Relaxed structures from a DFT study of a single Co adatom on Co(0001) with Ag in a quarter of its top layer

They can include metastable forms and reference structures, such as a clean host or a free molecule. Learned potentials proposed many of the starting structures, and made any amorphous part.

A clean slab (Ag4Co60, net moment 111.1 μB), relaxed in r2SCAN+rVV10 with the first 32 atoms held:
64
Lattice="9.8556 0 0 4.9278 8.5352 0 0 0 21.5" pbc="T T F"
Co 0 0 2
Co 2.464 0 2
Co 4.928 0 2
Co 7.392 0 2
Co 1.232 2.134 2
Co 3.696 2.134 2
Co 6.16 2.134 2
Co 8.624 2.134 2
Co 2.464 4.268 2
Co 4.928 4.268 2
Co 7.392 4.268 2
Co 9.856 4.268 2
Co 3.696 6.401 2
Co 6.16 6.401 2
Co 8.624 6.401 2
Co 11.088 6.401 2
Co 2.464 1.423 4.003
Co 4.928 1.423 4.003
Co 7.392 1.423 4.003
Co 9.856 1.423 4.003
Co 3.696 3.556 4.003
Co 6.16 3.556 4.003
Co 8.624 3.556 4.003
Co 11.088 3.556 4.003
Co 4.928 5.69 4.003
Co 7.392 5.69 4.003
Co 9.856 5.69 4.003
Co 12.319 5.69 4.003
Co 6.16 7.824 4.003
Co 8.624 7.824 4.003
Co 11.088 7.824 4.003
Co 13.551 7.824 4.003
Co 0 0 5.976
Co 4.928 0 5.976
Co 2.464 4.268 5.976
Co 7.392 4.268 5.976
Co 2.464 0.016 6.06
Co 7.392 0.016 6.06
Co 1.246 2.126 6.06
Co 3.682 2.126 6.06
Co 6.173 2.126 6.06
Co 8.61 2.126 6.06
Co 4.928 4.283 6.06
Co 9.856 4.283 6.06
Co 3.709 6.394 6.06
Co 6.146 6.394 6.06
Co 8.637 6.394 6.06
Co 11.074 6.394 6.06
Co 4.928 1.423 7.968
Co 9.856 1.423 7.968
Co 3.696 3.556 7.968
Co 6.16 3.556 7.968
Co 8.624 3.556 7.968
Co 11.087 3.556 7.968
Co 7.392 5.69 7.968
Co 12.32 5.69 7.968
Co 6.16 7.824 7.968
Co 8.623 7.824 7.968
Co 11.088 7.824 7.968
Co 13.551 7.824 7.968
Ag 2.464 1.423 8.714
Ag 7.392 1.423 8.714
Ag 4.928 5.69 8.714
Ag 9.856 5.69 8.714

A clean slab (Ag4Co60, net moment 103.5 μB), relaxed in RPBE with the first 32 atoms held:
64
Lattice="10.0624 0 0 5.0312 8.7143 0 0 0 21.9511" pbc="T T F"
Co 0 0 2.042
Co 2.516 0 2.042
Co 5.031 0 2.042
Co 7.547 0 2.042
Co 1.258 2.179 2.042
Co 3.773 2.179 2.042
Co 6.289 2.179 2.042
Co 8.805 2.179 2.042
Co 2.516 4.357 2.042
Co 5.031 4.357 2.042
Co 7.547 4.357 2.042
Co 10.062 4.357 2.042
Co 3.773 6.536 2.042
Co 6.289 6.536 2.042
Co 8.805 6.536 2.042
Co 11.32 6.536 2.042
Co 2.516 1.452 4.087
Co 5.031 1.452 4.087
Co 7.547 1.452 4.087
Co 10.062 1.452 4.087
Co 3.773 3.631 4.087
Co 6.289 3.631 4.087
Co 8.805 3.631 4.087
Co 11.32 3.631 4.087
Co 5.031 5.809 4.087
Co 7.547 5.809 4.087
Co 10.062 5.809 4.087
Co 12.578 5.809 4.087
Co 6.289 7.988 4.087
Co 8.805 7.988 4.087
Co 11.32 7.988 4.087
Co 13.836 7.988 4.087
Co 0 0 6.106
Co 2.516 0.019 6.149
Co 5.031 0 6.106
Co 7.547 0.019 6.149
Co 1.274 2.169 6.149
Co 3.757 2.169 6.149
Co 6.305 2.169 6.149
Co 8.788 2.169 6.149
Co 2.516 4.357 6.106
Co 5.031 4.376 6.149
Co 7.547 4.357 6.106
Co 10.062 4.376 6.149
Co 3.79 6.526 6.149
Co 6.273 6.526 6.149
Co 8.821 6.526 6.149
Co 11.304 6.526 6.149
Co 5.031 1.456 8.081
Co 10.062 1.456 8.081
Co 3.777 3.629 8.081
Co 6.286 3.629 8.081
Co 8.808 3.629 8.081
Co 11.317 3.629 8.081
Co 7.547 5.813 8.081
Co 12.578 5.813 8.081
Co 6.292 7.986 8.081
Co 8.801 7.986 8.081
Co 11.323 7.986 8.081
Co 13.833 7.986 8.081
Ag 2.516 1.452 8.883
Ag 7.547 1.452 8.883
Ag 5.031 5.809 8.883
Ag 10.062 5.809 8.883
